Relaxed surfaces of CaAu2Sn3 (C2/m)

Miller indices refer to the conventional cell with roughly a = 16.9 Å, b = 4.4 Å, c = 8.8 Å, beta = 114.5°. A slab's termination, or an adsorbate's site, needn't be the most stable one. Unless it was free, the lattice is the bulk crystal's, which may come from another functional.

A (100) slab (8 Au, 4 Ca and 12 Sn atoms), relaxed in r2SCAN:
24
Lattice="4.4157 0 0 0 8.6564 0 0 0 28.9488" pbc="T T F"
Sn 2.208 5.83 7.82
Au 0 4.037 7.947
Sn 2.208 2.48 8.016
Ca 0 0.148 8.814
Sn 0 5.704 10.181
Au 2.208 7.262 10.55
Au 2.208 1.395 10.694
Sn 0 2.99 11.08
Ca 0 8.421 12.512
Sn 2.208 5.859 13.169
Sn 2.208 2.403 13.418
Au 0 4.215 13.795
Au 2.208 7.839 15.153
Sn 0 0.995 15.531
Sn 0 6.196 15.78
Ca 2.208 3.634 16.436
Sn 2.208 0.409 17.869
Au 0 2.003 18.255
Au 0 4.793 18.399
Sn 2.208 6.351 18.768
Ca 2.208 3.25 20.135
Sn 0 0.919 20.933
Au 2.208 8.018 21.001
Sn 0 6.225 21.129

A (100) slab with CO2H added as an adsorbate (16 Au, 1 C, 8 Ca, 1 H, 2 O and 24 Sn atoms), relaxed in r2SCAN with the first 24 atoms held:
52
Lattice="-8.8315 0 0 -4.4157 -8.6564 0 0 0 28.9488" pbc="T T F"
Sn -6.624 -2.826 6.57
Sn -2.208 -2.826 6.57
Au -8.832 -4.62 6.697
Au -4.416 -4.62 6.697
Sn -11.039 -6.177 6.766
Sn -6.624 -6.177 6.766
Ca -8.832 -8.508 7.564
Ca -4.416 -8.508 7.564
Sn -8.832 -2.953 8.931
Sn -4.416 -2.953 8.931
Au -6.624 -1.395 9.3
Au -2.208 -1.395 9.3
Au -11.039 -7.261 9.444
Au -6.624 -7.261 9.444
Sn -8.832 -5.667 9.83
Sn -4.416 -5.667 9.83
Ca -8.832 -0.236 11.262
Ca -4.416 -0.236 11.262
Sn -6.624 -2.797 11.919
Sn -2.208 -2.797 11.919
Sn -11.039 -6.253 12.168
Sn -6.624 -6.253 12.168
Au -8.832 -4.441 12.545
Au -4.416 -4.441 12.545
Au -6.639 -0.784 13.833
Au -2.195 -0.778 13.824
Sn -8.837 -7.589 14.246
Sn -4.414 -7.495 14.178
Sn -8.837 -2.425 14.523
Sn -4.414 -2.428 14.503
Ca -11.015 -4.973 15.209
Ca -6.656 -4.97 15.197
Sn -6.594 -8.251 16.469
Sn -11.076 -8.231 16.474
Au -8.829 -6.62 16.984
Au -4.43 -6.629 16.973
Au -4.425 -3.836 17.112
Au -8.836 -3.864 17.28
Sn -6.632 -2.263 17.455
Sn -2.21 -2.276 17.474
Ca -6.552 -5.375 18.917
Ca -11.144 -5.373 18.957
Sn -8.793 -7.93 19.434
Sn -4.433 -7.784 19.632
Au -6.624 -0.651 19.729
Au -2.189 -0.737 19.79
Sn -4.439 -2.529 19.88
Sn -8.802 -2.372 19.876
C -8.956 -6.106 20.801
O -10.008 -5.499 20.991
O -7.789 -5.457 21.119
H -8.031 -4.546 21.417

A (100) slab with CO2H added as an adsorbate (16 Au, 1 C, 8 Ca, 1 H, 2 O and 24 Sn atoms), relaxed in r2SCAN with the first 24 atoms held:
52
Lattice="-8.8315 0 0 -4.4157 -8.6564 0 0 0 28.9488" pbc="T T F"
Sn -6.624 -2.826 6.57
Sn -2.208 -2.826 6.57
Au -8.832 -4.62 6.697
Au -4.416 -4.62 6.697
Sn -11.039 -6.177 6.766
Sn -6.624 -6.177 6.766
Ca -8.832 -8.508 7.564
Ca -4.416 -8.508 7.564
Sn -8.832 -2.953 8.931
Sn -4.416 -2.953 8.931
Au -6.624 -1.395 9.3
Au -2.208 -1.395 9.3
Au -11.039 -7.261 9.444
Au -6.624 -7.261 9.444
Sn -8.832 -5.667 9.83
Sn -4.416 -5.667 9.83
Ca -8.832 -0.236 11.262
Ca -4.416 -0.236 11.262
Sn -6.624 -2.797 11.919
Sn -2.208 -2.797 11.919
Sn -11.039 -6.253 12.168
Sn -6.624 -6.253 12.168
Au -8.832 -4.441 12.545
Au -4.416 -4.441 12.545
Au -6.607 -0.776 13.824
Au -2.225 -0.787 13.833
Sn -8.821 -7.494 14.183
Sn -4.423 -7.596 14.254
Sn -8.826 -2.426 14.509
Sn -4.422 -2.433 14.517
Ca -11.054 -4.983 15.182
Ca -6.611 -4.987 15.222
Sn -10.997 -8.242 16.463
Sn -6.672 -8.219 16.482
Au -8.845 -6.612 17.013
Au -4.418 -6.633 17.014
Au -4.419 -3.862 17.208
Au -8.826 -3.82 17.159
Sn -2.218 -2.264 17.402
Sn -6.608 -2.258 17.477
Ca -10.993 -5.362 18.838
Ca -6.648 -5.331 19.005
Sn -4.378 -8.012 19.419
Sn -8.826 -7.826 19.635
Au -2.225 -0.763 19.735
Sn -8.832 -2.542 19.924
Sn -4.383 -2.499 19.89
Au -6.57 -0.786 19.854
O -5.594 -5.677 21.033
C -4.762 -6.579 21.147
H -12.307 -7.391 22.253
O -4.101 -6.652 22.309

A (100) slab with CO2H added as an adsorbate (16 Au, 1 C, 8 Ca, 1 H, 2 O and 24 Sn atoms), relaxed in r2SCAN with the first 24 atoms held:
52
Lattice="-8.8315 0 0 -4.4157 -8.6564 0 0 0 28.9488" pbc="T T F"
Sn -6.624 -2.826 6.57
Sn -2.208 -2.826 6.57
Au -8.832 -4.62 6.697
Au -4.416 -4.62 6.697
Sn -11.039 -6.177 6.766
Sn -6.624 -6.177 6.766
Ca -8.832 -8.508 7.564
Ca -4.416 -8.508 7.564
Sn -8.832 -2.953 8.931
Sn -4.416 -2.953 8.931
Au -6.624 -1.395 9.3
Au -2.208 -1.395 9.3
Au -11.039 -7.261 9.444
Au -6.624 -7.261 9.444
Sn -8.832 -5.667 9.83
Sn -4.416 -5.667 9.83
Ca -8.832 -0.236 11.262
Ca -4.416 -0.236 11.262
Sn -6.624 -2.797 11.919
Sn -2.208 -2.797 11.919
Sn -11.039 -6.253 12.168
Sn -6.624 -6.253 12.168
Au -8.832 -4.441 12.545
Au -4.416 -4.441 12.545
Au -6.617 -0.783 13.843
Au -2.215 -0.783 13.843
Sn -4.416 -7.564 14.202
Sn -8.832 -7.521 14.18
Sn -8.832 -2.44 14.518
Sn -4.416 -2.436 14.512
Ca -11.052 -4.992 15.221
Ca -6.611 -4.992 15.221
Sn -11.022 -8.266 16.509
Sn -6.641 -8.266 16.509
Au -4.416 -6.624 16.946
Au -8.832 -6.665 16.969
Au -8.832 -3.903 17.137
Au -4.416 -3.865 17.247
Sn -6.648 -2.3 17.482
Sn -2.183 -2.3 17.482
Ca -11.051 -5.384 19.096
Ca -6.612 -5.384 19.096
Sn -4.416 -7.944 19.394
Sn -8.832 -7.752 19.621
Au -6.605 -0.687 19.737
Au -2.226 -0.687 19.737
Sn -8.832 -2.527 19.85
Sn -4.416 -2.375 19.852
O -5.532 -5.346 21.052
O -3.299 -5.346 21.052
C -4.416 -5.305 21.626
H -4.416 -5.232 22.724

A (100) slab (16 Au, 8 Ca and 24 Sn atoms), relaxed in r2SCAN with the first 24 atoms held:
48
Lattice="-8.8315 0 0 -4.4157 -8.6564 0 0 0 28.9488" pbc="T T F"
Sn -6.624 -2.826 6.57
Sn -2.208 -2.826 6.57
Au -8.832 -4.62 6.697
Au -4.416 -4.62 6.697
Sn -11.039 -6.177 6.766
Sn -6.624 -6.177 6.766
Ca -8.832 -8.508 7.564
Ca -4.416 -8.508 7.564
Sn -8.832 -2.953 8.931
Sn -4.416 -2.953 8.931
Au -6.624 -1.395 9.3
Au -2.208 -1.395 9.3
Au -11.039 -7.261 9.444
Au -6.624 -7.261 9.444
Sn -8.832 -5.667 9.83
Sn -4.416 -5.667 9.83
Ca -8.832 -0.236 11.262
Ca -4.416 -0.236 11.262
Sn -6.624 -2.797 11.919
Sn -2.208 -2.797 11.919
Sn -11.039 -6.253 12.168
Sn -6.624 -6.253 12.168
Au -8.832 -4.441 12.545
Au -4.416 -4.441 12.545
Au -6.624 -0.768 13.857
Au -2.208 -0.772 13.86
Sn -8.83 -7.536 14.202
Sn -4.417 -7.535 14.203
Sn -8.831 -2.422 14.505
Sn -4.417 -2.423 14.504
Ca -11.038 -4.986 15.179
Ca -6.624 -4.986 15.18
Sn -11.039 -8.267 16.548
Sn -6.624 -8.267 16.552
Au -8.832 -6.657 16.97
Au -4.416 -6.658 16.972
Au -8.831 -3.859 17.147
Au -4.416 -3.86 17.147
Sn -6.623 -2.296 17.531
Sn -2.208 -2.298 17.532
Ca -11.039 -5.415 18.861
Ca -6.624 -5.415 18.861
Sn -8.832 -7.715 19.656
Sn -4.415 -7.715 19.658
Au -6.624 -0.596 19.734
Au -2.207 -0.595 19.733
Sn -8.832 -2.406 19.877
Sn -4.416 -2.401 19.877
